Relaxed point defects in Ag2ZnGeSe2S2 (C2)

Each is one defect in a periodic cell, named by the atoms that it adds and removes. Nearby atoms may have rearranged, and its site needn't be the most stable one. Unless it was free, the lattice is the bulk crystal's, which may come from another functional.

Zn in place of one Se atom (Ag12Ge6S12Se11Zn7, charge -2), loosely relaxed in r2SCAN+rVV10:
48
Lattice="4.4968 -8.0875 5.0253 4.4968 8.0875 5.0253 -4.4427 0 9.961" pbc="T T T"
Ag 1.69 -2.306 3.176
Ag 2.305 2.572 3.748
Se -0.385 -1.102 4.169
Zn 4.408 -5.16 4.99
Zn 4.209 5.247 5.068
Se 2.466 -3.741 5.355
Se 2.55 1.305 5.91
Ag 0.31 -0.228 6.543
S 5.075 -1.26 6.715
S 5.116 3.931 6.796
S 5.076 -6.101 7.052
S -1.642 1.24 7.085
Ge 3.435 -2.736 7.36
Ge 3.414 2.734 7.631
S 1.69 -1.449 8.189
S 1.731 4.075 8.228
Ag -0.399 2.889 8.544
Zn 4.194 -4.655 8.668
Ag -0.582 -2.513 8.706
Ag 6.311 -0.246 8.703
Se 4.259 1.383 9.394
Se -2.788 -1.273 9.579
Zn 2.375 -0.109 9.961
Zn 2.373 5.485 9.998
Zn 2.501 -5.366 10.332
Se 6.521 -2.005 10.535
Se 0.501 1.405 10.647
Se 0.427 -3.997 10.733
Ag 4.544 -3.734 10.939
Ag -1.913 0.433 11.509
Ag 5.15 2.778 11.514
S 3.079 -1.534 11.717
S 3.014 4.146 11.823
Ge 7.688 0.161 12.216
Ge 1.193 -2.543 12.436
Ge 1.307 2.806 12.406
Ge 1.086 -8.078 12.674
S -0.52 -1.192 13.023
S -0.408 4.131 12.959
Ag 4.101 0.135 13.28
S 6.151 1.554 13.421
Se 1.924 -3.858 14.269
Se 1.99 1.468 14.263
Zn 0.054 0.075 14.916
Se 4.955 -1.13 15.69
Ag 2.797 -2.415 16.375
Ag 2.829 2.651 16.545
S 3.851 1.294 18.369

Zn in place of one Se atom (Ag12Ge6S12Se11Zn7, charge +1, atomic moments summing to 0.7 μB), loosely relaxed in r2SCAN+rVV10:
48
Lattice="4.4968 -8.0875 5.0253 4.4968 8.0875 5.0253 -4.4427 0 9.961" pbc="T T T"
Ag 1.797 -2.419 3.214
Ag 2.163 2.355 3.438
Se -0.286 -1.398 4.407
Zn 4.409 5.297 4.973
Zn 4.506 0.022 5.115
Se 2.604 -3.789 5.48
Se 2.57 1.406 5.779
Ag 0.418 -0.022 6.505
S 5.014 -6.46 6.846
S 5.139 -1.381 6.843
S 5.106 4.024 6.774
S -1.617 1.326 6.951
Ge 3.41 2.782 7.531
Ge 3.376 7.957 7.498
Ge 3.463 -2.678 7.615
Ge -3.345 0.018 7.564
Zn 3.351 -5.064 7.715
S 1.746 -1.312 8.159
S 1.655 3.955 8.3
Ag -0.426 -2.449 8.406
Ag 6.241 0.113 8.481
Ag -0.457 2.68 8.707
Se 4.214 1.495 9.347
Se -2.61 -1.291 9.391
Zn 2.336 0.051 9.931
Zn 2.314 5.303 10.081
Zn 1.719 -5.674 10.393
Se 7.003 -1.381 10.535
Se 0.335 -3.784 10.654
Se 0.425 1.341 10.759
Ag -1.841 0.081 11.509
Ag 5.082 2.9 11.451
S 2.988 -1.418 11.651
Ag 5.111 -2.502 11.865
S 2.92 4.03 11.906
Ge 1.217 -2.542 12.489
Ge 1.211 2.726 12.525
S -0.528 4.048 13.049
S -0.489 -1.257 13.189
S 6.163 1.51 13.326
Ag 3.967 -0.041 13.497
Se 2.01 -3.86 14.274
Se 1.971 1.427 14.368
Zn 0.068 -5.212 14.807
Se 4.984 -1.199 15.67
Ag 2.856 -2.499 16.43
Ag 2.822 2.783 16.506
S 3.938 1.342 18.205

Zn in place of one Se atom (Ag12Ge6S12Se11Zn7, charge -1, atomic moments summing to 0.7 μB), relaxed in r2SCAN+rVV10:
48
Lattice="4.4968 -8.0875 5.0253 4.4968 8.0875 5.0253 -4.4427 0 9.961" pbc="T T T"
Ag 1.738 -2.409 3.216
Ag 2.327 2.438 3.64
Se -0.344 -1.16 4.212
Zn 4.393 -5.194 4.961
Zn 4.252 5.344 5.082
Se 2.481 -3.764 5.415
Se 2.544 1.283 5.873
Ag 0.323 -0.227 6.607
S 5.129 -1.237 6.716
S 5.09 3.947 6.772
S 4.995 -6.226 7.032
S -1.629 1.241 7.037
Ge 3.512 -2.727 7.372
Ge 3.385 2.738 7.583
S 1.742 -1.467 8.197
S 1.683 4.082 8.151
Ag -0.532 -2.527 8.632
Ag -0.411 2.84 8.574
Zn 4.259 -4.666 8.703
Ag 6.261 -0.175 8.697
Se 4.207 1.421 9.381
Se -2.735 -1.274 9.511
Zn 2.347 -0.092 9.968
Zn 2.317 5.464 9.958
Zn 2.514 -5.349 10.315
Se 0.441 -3.998 10.698
Se 6.669 -1.669 10.732
Se 0.461 1.414 10.677
Ag 4.529 -3.626 10.993
Ag -1.928 0.363 11.48
Ag 5.098 2.778 11.515
S 3.076 -1.518 11.726
S 2.967 4.147 11.793
Ge 1.195 -2.562 12.429
Ge 7.714 0.104 12.388
Ge 1.257 2.837 12.423
Ge 1.095 -8.07 12.629
S -0.516 -1.214 13.021
S -0.481 4.153 13.018
Ag 4.047 0.146 13.332
S 6.157 1.507 13.369
Se 1.914 -3.887 14.266
Se 1.971 1.506 14.262
Zn 0.07 0.067 14.904
Se 4.939 -1.135 15.666
Ag 2.806 -2.458 16.365
Ag 2.822 2.684 16.539
S 3.86 1.292 18.328

Zn in place of one Ag atom (Ag11Ge6S12Se12Zn7, charge +1), relaxed in r2SCAN+rVV10:
48
Lattice="4.4968 -8.0875 5.0253 4.4968 8.0875 5.0253 -4.4427 0 9.961" pbc="T T T"
S 0.826 1.268 1.837
Ge -1.013 0.02 2.492
Ag 1.76 2.885 3.518
Ag 1.796 -2.729 3.634
Se -0.3 -1.297 4.324
Zn 4.412 0.025 4.978
Zn 4.523 5.372 5.092
Se 2.64 -4.041 5.743
Se 2.571 1.49 5.672
Ag 0.517 0.045 6.471
S 5.061 -1.324 6.784
S -1.562 1.36 6.823
S 5.134 4.008 6.875
Ge 3.373 -2.617 7.505
Ge 3.369 2.766 7.515
S 1.61 -1.39 8.172
S 1.656 4.072 8.185
Ag -0.425 -2.805 8.48
Ag 6.251 0.093 8.499
Ag -0.502 2.895 8.487
Se -2.455 -1.291 9.335
Se 4.104 1.412 9.331
Se 4.166 -3.889 9.351
Zn 2.32 -5.382 10.022
Zn 2.202 -0.012 9.965
Zn 2.256 5.406 10.012
Se 0.259 1.455 10.649
Se 0.357 -4.029 10.692
Se 7.155 -1.232 10.704
Zn -1.659 0.025 11.277
Ag 4.985 -2.554 11.536
Ag 4.971 2.664 11.545
S 2.832 -1.297 11.808
S 2.854 3.974 11.777
Ge 1.11 -2.593 12.425
Ge 1.213 -7.985 12.532
Ge 1.128 2.749 12.518
S -0.696 -1.268 13.021
S 6.29 1.341 13.209
S -0.534 4.092 13.188
Ag 4.137 0.105 13.502
Se 1.901 -3.821 14.305
Se 1.926 1.382 14.284
Zn 0.147 -5.386 15.032
Se 4.904 -1.211 15.75
Ag 2.763 -2.576 16.546
Ag 2.733 2.605 16.532
S 3.984 1.334 18.278

Zn in place of one Ge atom (Ag12Ge5S12Se12Zn7, charge -2), relaxed in r2SCAN+rVV10:
48
Lattice="4.4968 -8.0875 5.0253 4.4968 8.0875 5.0253 -4.4427 0 9.961" pbc="T T T"
S 0.683 1.383 1.799
Ag 1.741 -2.604 3.531
Ag 1.776 2.81 3.468
Se -0.329 -1.307 4.349
Zn 4.421 0.021 5.043
Zn 4.431 5.431 5.017
Se 2.644 -3.955 5.674
Se 2.546 1.472 5.709
Ag 0.456 -0.044 6.46
S 5.085 -1.337 6.833
S -1.616 1.366 6.791
S 5.115 4.041 6.808
Zn 3.397 -8.007 7.508
Ge 3.39 -2.655 7.512
Ge 3.392 2.783 7.509
S 1.697 -1.339 8.205
S 1.671 4.037 8.224
Ag -0.44 -2.608 8.49
Ag -0.445 2.766 8.499
Ag 6.308 0.007 8.588
Se 4.124 -3.967 9.345
Se -2.557 -1.257 9.271
Se 4.217 1.473 9.317
Zn 2.197 -5.42 9.955
Zn 2.345 0.022 9.999
Zn 2.34 5.42 10.025
Se 0.366 -3.913 10.692
Se 7.091 -1.301 10.675
Se 0.42 1.413 10.658
Ag 5.035 -2.654 11.496
Ag -1.73 0.057 11.477
Ag 5.003 2.776 11.572
S 2.918 -1.342 11.818
S 2.876 4.023 11.834
Ge 1.169 -8.006 12.49
Ge 1.171 -2.589 12.489
Ge 1.167 2.74 12.489
S -0.569 -1.337 13.174
S 6.11 1.372 13.234
S -0.531 4.033 13.159
Ag 4.055 0.088 13.537
Se 1.96 -3.912 14.292
Se 1.898 1.407 14.323
Zn 0.127 -5.418 15.045
Se 4.883 -1.266 15.72
Ag 2.754 -2.643 16.509
Ag 2.763 2.719 16.491
S 3.961 1.374 18.199

Zn in place of one Ge atom (Ag12Ge5S12Se12Zn7, charge -1, atomic moments summing to 0.8 μB), relaxed in r2SCAN+rVV10:
48
Lattice="4.4968 -8.0875 5.0253 4.4968 8.0875 5.0253 -4.4427 0 9.961" pbc="T T T"
S 0.692 1.378 1.79
Ag 1.787 2.794 3.469
Ag 1.753 -2.618 3.565
Se -0.322 -1.299 4.342
Zn 4.425 0.025 5.033
Zn 4.441 5.416 5.021
Se 2.615 -3.978 5.694
Se 2.544 1.47 5.702
Ag 0.462 -0.049 6.459
S 5.086 -1.335 6.824
S -1.615 1.365 6.793
S 5.121 4.044 6.819
Zn 3.415 -8.013 7.502
Ge 3.384 -2.637 7.514
Ge 3.395 2.78 7.501
S 1.683 -1.333 8.212
S 1.668 4.054 8.208
Ag -0.447 -2.609 8.504
Ag -0.436 2.77 8.502
Ag 6.298 0 8.595
Se 4.13 -3.968 9.329
Se -2.57 -1.254 9.271
Se 4.207 1.474 9.324
Zn 2.209 -5.402 9.978
Zn 2.339 0.018 10.012
Zn 2.342 5.433 10.012
Se 0.408 1.418 10.649
Se 0.357 -3.918 10.691
Se 7.091 -1.306 10.676
Ag 5.041 -2.673 11.477
Ag -1.718 0.05 11.483
Ag 4.999 2.755 11.594
S 2.928 -1.34 11.833
S 2.881 4.039 11.82
Ge 1.166 -8.003 12.49
Ge 1.174 -2.598 12.488
Ge 1.165 2.756 12.474
S -0.541 4.044 13.147
S -0.575 -1.348 13.173
S 6.131 1.378 13.243
Ag 4.069 0.109 13.553
Se 1.949 -3.924 14.295
Se 1.894 1.424 14.308
Zn 0.115 -5.418 15.041
Se 4.879 -1.251 15.695
Ag 2.764 -2.635 16.493
Ag 2.768 2.71 16.494
S 3.937 1.357 18.207

Ge in place of one Se atom (Ag12Ge7S12Se11Zn6, charge -2), loosely relaxed in r2SCAN+rVV10:
48
Lattice="4.4968 -8.0875 5.0253 4.4968 8.0875 5.0253 -4.4427 0 9.961" pbc="T T T"
S 0.563 1.614 2.049
Ag 1.708 -2.489 3.419
Ag 1.885 3.281 3.627
Se -0.383 -1.221 4.347
Zn 4.495 -5.332 5.106
Se 2.609 -3.838 5.576
Se 2.608 1.542 5.624
Ag 0.486 0.185 6.461
S 5.025 -1.265 6.764
S -1.696 1.352 6.775
S 5.144 3.992 6.85
Ge 3.388 -7.986 7.502
Ge 3.388 2.749 7.536
Ge 3.41 -2.684 7.567
S 1.633 -1.302 8.091
S 1.673 4.039 8.253
Ag 6.265 -0.035 8.549
Ag -0.455 2.694 8.516
Ag -0.41 -2.621 8.642
Ge 4.166 -4.074 9.388
Se -2.507 -1.196 9.38
Se 4.168 1.409 9.353
Zn 2.226 -5.387 9.925
Zn 2.284 -0.063 9.946
Zn 2.267 5.418 10.064
Se 0.257 -4.073 10.722
Se 7.128 -1.311 10.727
Se 0.452 1.423 10.698
Ag 5.106 -2.862 11.344
Ag -1.852 0.312 11.489
Ag 5.138 2.78 11.472
S 2.94 -1.574 11.621
S 3.021 4.081 11.828
Ge 1.152 -8.041 12.539
Ge 1.113 -2.664 12.473
Ge 1.32 2.755 12.488
S -0.601 -1.269 13.071
S -0.331 4.132 13.128
S 6.045 1.241 13.205
Ag 4.024 -0.197 13.337
Se 1.95 -3.96 14.34
Se 2.024 1.315 14.266
Zn 0.005 0.027 14.91
Zn 0.132 5.405 15.037
Se 4.829 -1.263 15.737
Ag 2.699 2.499 16.52
Ag 2.65 -2.653 16.568
S 3.944 1.315 18.322

Ge in place of one Se atom (Ag12Ge7S12Se11Zn6, charge -1, atomic moments summing to 0.6 μB), loosely relaxed in r2SCAN+rVV10:
48
Lattice="4.4968 -8.0875 5.0253 4.4968 8.0875 5.0253 -4.4427 0 9.961" pbc="T T T"
S 0.515 1.668 2.12
Ag 1.799 -2.393 3.402
Ag 1.853 3.347 3.917
Se -0.376 -1.222 4.287
Zn 4.503 -5.307 5.116
Se 2.593 -3.82 5.543
Se 2.676 1.457 5.668
Ag 0.48 0.152 6.414
S 5.078 -1.316 6.795
S -1.678 1.341 6.79
S 5.136 4.017 6.898
Ge 3.348 -7.938 7.522
Ge 3.37 -2.66 7.524
Ge -3.328 0.038 7.534
Ge 3.392 2.745 7.545
S 1.611 -1.301 8.09
S 1.667 4.047 8.186
Ag 6.249 0.086 8.504
Ag -0.42 2.686 8.516
Ag -0.417 -2.667 8.579
Ge 4.002 -4.134 9.326
Se -2.47 -1.195 9.396
Se 4.142 1.425 9.374
Zn 2.112 -5.459 9.968
Zn 2.261 -0.074 9.959
Zn 2.245 5.415 10.022
Se 0.214 -4.065 10.728
Se 7.197 -1.209 10.696
Se 0.415 1.411 10.718
Ag 5.26 -2.924 11.105
Ag -1.926 0.303 11.543
Ag 5.132 2.806 11.488
S 2.989 -1.65 11.576
S 2.972 4.066 11.798
Ge 1.159 -2.696 12.431
Ge 1.274 2.76 12.487
S -0.478 -1.253 13.042
S 5.975 1.222 13.208
S -0.367 4.131 13.171
Ag 3.95 -0.256 13.354
Se 1.969 -3.953 14.299
Se 2.06 1.375 14.265
Zn 0.114 -0.007 14.931
Zn 0.164 5.419 15.061
Se 4.841 -1.254 15.748
Ag 2.696 -2.7 16.558
Ag 2.655 2.498 16.592
S 3.981 1.33 18.333

Ge in place of one Ag atom (Ag11Ge7S12Se12Zn6, charge +1), loosely relaxed in r2SCAN+rVV10:
48
Lattice="4.4968 -8.0875 5.0253 4.4968 8.0875 5.0253 -4.4427 0 9.961" pbc="T T T"
S 0.459 1.467 1.734
Ag 1.809 -2.473 3.46
Ag 1.766 2.685 3.484
Se -0.333 -1.198 4.244
Zn 4.505 0.007 5.052
Zn 4.485 5.394 5.08
Se 2.536 -3.867 5.637
Se 2.602 1.425 5.688
Ag 0.502 0.007 6.496
S 5.119 -1.369 6.826
S -1.581 1.341 6.759
S 5.125 4.051 6.87
Ge 3.387 -2.635 7.49
Ge 3.396 2.757 7.507
S 1.664 -1.373 8.193
S 1.682 4.03 8.211
Ag -0.446 -2.655 8.537
Ag 6.249 0.085 8.518
Ag -0.415 2.732 8.466
Se 4.171 -3.971 9.295
Se 4.146 1.434 9.336
Se -2.506 -1.201 9.376
Zn 2.283 -5.396 9.963
Zn 2.303 -0.06 9.998
Zn 2.313 5.406 9.999
Se 0.419 -3.976 10.69
Se 7.077 -1.255 10.681
Se 0.356 1.4 10.675
Ag 5.018 -2.729 11.505
Ag 4.988 2.77 11.499
Ge -1.777 0.101 11.585
S 2.966 -1.357 11.826
S 2.869 4.043 11.833
Ge 1.189 -7.967 12.503
Ge 1.301 -2.699 12.484
Ge 7.799 0.095 12.492
Ge 1.161 2.763 12.527
S -0.414 -1.402 13.156
S 6.084 1.343 13.205
S -0.56 4.03 13.213
Ag 4.03 0.01 13.63
Se 1.999 -3.995 14.342
Se 1.944 1.434 14.321
Zn -0.028 -5.266 14.89
Se 4.917 -1.28 15.776
Ag 2.782 -2.665 16.531
Ag 2.769 2.747 16.493
S 3.934 1.347 18.19

Ge in place of one Zn atom (Ag12Ge7S12Se12Zn5, charge +2), loosely relaxed in r2SCAN+rVV10:
48
Lattice="4.4968 -8.0875 5.0253 4.4968 8.0875 5.0253 -4.4427 0 9.961" pbc="T T T"
S 0.623 1.4 1.766
Ag 1.726 -2.605 3.496
Ag 1.838 2.786 3.523
Se -0.332 -1.184 4.284
Zn 4.494 0.042 5.035
Zn 4.499 5.377 5.035
Se 2.644 -3.996 5.652
Se 2.581 1.438 5.686
Ag 0.505 0.037 6.537
S 5.155 -1.346 6.819
S -1.582 1.364 6.796
S 5.078 4.037 6.852
Ge -3.243 0.052 7.498
Ge 3.345 2.772 7.504
Ge 3.469 -2.611 7.556
S 1.691 -1.405 8.173
S 1.648 4.077 8.2
Ag -0.444 -2.624 8.514
Ag -0.405 2.712 8.523
Ag 6.239 0.12 8.565
Se 4.195 -3.991 9.323
Se -2.539 -1.254 9.333
Se 4.122 1.429 9.307
Zn 2.27 -5.381 10.004
Zn 2.274 -0.035 10.012
Zn 2.273 5.427 10.011
Se 0.349 -3.986 10.675
Se 7.086 -1.261 10.674
Se 0.422 1.436 10.693
Ag 4.974 -2.675 11.501
Ag -1.681 0.086 11.464
Ag 4.951 2.686 11.478
S 2.921 4.076 11.806
S 2.867 -1.4 11.85
Ge 1.087 -2.612 12.442
Ge 7.811 0.051 12.497
Ge 1.219 2.772 12.495
S -0.593 -1.349 13.205
S 6.154 1.375 13.194
S -0.5 4.046 13.165
Ag 4.055 0.08 13.494
Se 1.911 -4.01 14.348
Se 1.964 1.431 14.314
Ge 0.056 -5.393 14.985
Se 4.875 -1.186 15.73
Ag 2.806 -2.644 16.534
Ag 2.72 2.736 16.497
S 3.946 1.401 18.244
